Relaxed structures: I-42m Ag2ZnSnS4(001) on I41/amd TiO2(112)

1 cell of Ag2ZnSnS4(001) on 1 of TiO2(112), with [100] along [1-10]; the film is strained by +0.2% and −1.8% in the plane and +1.0% along its normal. The learned potential PET-MAD placed the film on the substrate, for up to three pairs of terminations. DFT then relaxed up to 6 Å on each side of the interface, with the rest of the substrate held and the rest of the film rigid, and the same atoms of each slab alone.

The strained slab of I-42m Ag2ZnSnS4(001) alone (8 Ag, 16 S, 4 Sn and 4 Zn atoms), relaxed in r2SCAN+rVV10:
32
Lattice="5.3533 0 0 0 5.4594 0 0 0 35.84" pbc="T T F"
Ag 4.699 3.023 6.848
S 0.954 1.435 7.266
S 3.1 4.622 7.269
Sn 4.709 0.293 8.726
Zn 2.033 3.023 8.669
S 3.346 1.724 10.126
S 0.727 4.332 10.128
Ag 2.041 0.294 11.786
Ag 4.718 3.021 11.784
S 0.655 1.617 13.443
S 3.415 4.413 13.441
Zn 4.707 0.29 14.851
Sn 2.032 3.019 14.853
S 3.411 1.619 16.265
S 0.667 4.432 16.263
Ag 2.041 0.291 17.919
Ag 4.718 3.023 17.921
S 0.738 1.683 19.577
S 3.332 4.347 19.578
Sn 4.708 0.29 20.988
Zn 2.03 3.02 20.987
S 3.344 1.702 22.398
S 0.734 4.349 22.4
Ag 2.041 0.294 24.056
Ag 4.718 3.021 24.055
S 0.676 1.601 25.712
S 3.413 4.452 25.712
Sn 2.045 3.028 27.112
Zn 4.718 0.299 27.17
S 3.648 1.893 28.572
S 0.443 4.165 28.571
Ag 2.038 0.306 28.992
